Relaxed point defects in TiHf3N8Li8 (P-1)

Each is one defect in a periodic cell, named by the atoms that it adds and removes. Nearby atoms may have rearranged, and its site needn't be the most stable one. Unless it was free, the lattice is the bulk crystal's, which may come from another functional.

One N vacancy (Hf24Li64N63Ti8, net moment 1 μB), relaxed in r2SCAN:
159
Lattice="-11.1284 0.0042 -0.0049 -16.6878 0.0093 10.8201 -0.0048 12.8261 0.0036" pbc="T T T"
Hf -6.961 5.627 0.036
Hf -1.377 5.611 0.016
Hf -6.946 8.855 0.044
Hf -1.393 8.858 0.042
Hf -9.709 10.475 0.044
Hf -4.11 10.48 0.024
Ti -4.107 0.709 0.136
N -2.381 0.772 1.162
N -10.654 2.305 1.163
N -5.094 2.328 1.164
N -7.882 3.968 1.199
N -2.317 3.972 1.206
N -10.672 5.598 1.207
N -5.102 5.596 1.203
N -7.878 7.215 1.215
N -2.319 7.219 1.212
N -5.116 8.848 1.214
N -10.662 8.851 1.22
N -2.32 10.424 1.225
N -7.863 10.473 1.185
N -10.64 12.093 1.182
N -5.042 12.092 1.167
Li -11.665 0.746 2.034
Li -6.012 0.738 2.003
Li -6.045 10.577 2.023
Li -8.741 12.083 1.975
Li -8.846 2.401 2.061
Li -3.276 2.383 2.065
Li -11.564 3.939 2.081
Li -6.014 3.925 2.074
Li -8.831 5.597 2.078
Li -3.253 5.607 2.076
Li -11.579 7.228 2.089
Li -6.007 7.231 2.096
Li -8.819 8.824 2.095
Li -3.269 8.815 2.088
Li -11.614 10.552 2.052
Li -3.176 12.019 2.055
Li -13.438 4.002 3.321
Li -7.869 3.99 3.328
Li -16.245 5.594 3.321
Li -10.68 5.601 3.332
Li -13.434 7.229 3.344
Li -7.873 7.219 3.344
Li -16.26 8.904 3.329
Li -10.69 8.887 3.339
Li -13.447 10.413 3.34
Li -7.885 10.45 3.326
Li -13.54 0.806 3.375
Li -16.216 2.287 3.388
Li -10.639 2.263 3.393
Li -16.16 12.104 3.411
Li -10.574 12.117 3.39
Li -7.926 0.807 3.469
N -11.664 0.729 4.223
N -14.384 2.387 4.215
N -8.815 2.374 4.23
N -17.155 3.977 4.206
N -11.587 3.971 4.205
N -14.376 5.607 4.204
N -8.813 5.604 4.209
N -17.155 7.237 4.205
N -11.59 7.232 4.215
N -14.379 8.848 4.213
N -8.814 8.848 4.209
N -17.185 10.531 4.233
N -11.617 10.526 4.234
N -14.305 12.041 4.247
N -17.195 0.734 4.252
N -8.729 12.049 4.255
Ti -18.096 12.037 5.231
Ti -12.534 12.059 5.198
Hf -18.1 2.368 5.396
Hf -12.552 2.357 5.375
Hf -15.292 3.979 5.38
Hf -9.73 3.974 5.383
Hf -18.079 5.611 5.424
Hf -12.511 5.608 5.431
Hf -15.31 7.231 5.386
Hf -9.742 7.234 5.399
Hf -18.091 8.865 5.437
Hf -9.711 10.487 5.442
Hf -12.525 8.861 5.454
Hf -15.266 10.475 5.452
Ti -15.29 0.785 5.605
Ti -9.699 0.794 5.629
N -19.081 0.801 6.587
N -13.519 0.794 6.567
N -16.198 2.321 6.597
N -10.634 2.31 6.601
N -19.002 3.999 6.616
N -13.442 3.988 6.618
N -16.23 5.609 6.612
N -10.667 5.599 6.619
N -19.008 7.237 6.614
N -13.443 7.226 6.619
N -16.234 8.86 6.619
N -10.664 8.864 6.624
N -13.447 10.444 6.617
N -18.998 10.468 6.601
N -16.168 12.106 6.6
N -10.609 12.109 6.589
Li -17.216 0.743 7.434
Li -11.69 0.721 7.418
Li -17.186 10.545 7.438
Li -11.621 10.566 7.438
Li -14.276 12.045 7.441
Li -19.913 2.415 7.498
Li -14.362 2.396 7.486
Li -11.565 3.932 7.488
Li -17.138 3.979 7.484
Li -19.949 5.622 7.479
Li -14.386 5.623 7.476
Li -17.142 7.237 7.494
Li -11.578 7.229 7.501
Li -19.937 8.849 7.501
Li -14.398 8.807 7.498
Li -19.866 12.043 7.454
Li -16.214 2.348 8.749
Li -24.577 4.036 8.722
Li -18.998 4.033 8.735
Li -21.804 5.603 8.74
Li -16.231 5.609 8.745
Li -21.81 8.89 8.739
Li -24.599 10.406 8.734
Li -24.662 0.805 8.831
Li -19.053 0.777 8.822
Li -21.733 2.243 8.764
Li -24.562 7.233 8.757
Li -18.999 7.237 8.752
Li -16.256 8.896 8.754
Li -18.999 10.477 8.775
Li -21.72 12.114 8.779
Li -16.167 12.061 8.763
N -22.804 0.727 9.645
N -17.128 0.793 9.613
N -25.509 2.381 9.642
N -19.922 2.394 9.612
N -22.721 3.955 9.604
N -17.154 3.999 9.609
N -25.496 5.616 9.618
N -19.944 5.618 9.616
N -22.721 7.233 9.622
N -17.151 7.235 9.626
N -25.514 8.849 9.622
N -19.932 8.859 9.618
N -22.757 10.508 9.614
N -17.175 10.523 9.651
N -25.443 12.075 9.694
N -19.95 12.085 9.66
Ti -23.614 11.981 10.578
Hf -23.611 2.422 10.724
Ti -26.659 0.79 10.793
Hf -18.128 2.395 10.791
Hf -26.416 3.969 10.796
Hf -20.85 3.97 10.806
Hf -26.433 7.241 10.805
Hf -20.862 7.229 10.808
Ti -18.031 12.027 10.766
